Relaxed crystal structures

MgWC2 (R-3m), relaxed in r2SCAN:
{"group": "R-3m", "cell": {"a": 3.081, "c": 15.834}, "sites": [["W", "3a", 0, 0, 0], ["Mg", "3b", 0, 0, 0.5], ["C", "6c", 0, 0, 0.2582]]}

TaAlC2 (R-3m), relaxed in PBEsol:
{"group": "R-3m", "cell": {"a": 3.097, "c": 14.906}, "sites": [["Ta", "3a", 0, 0, 0], ["Al", "3b", 0, 0, 0.5], ["C", "6c", 0, 0, 0.2487]]}
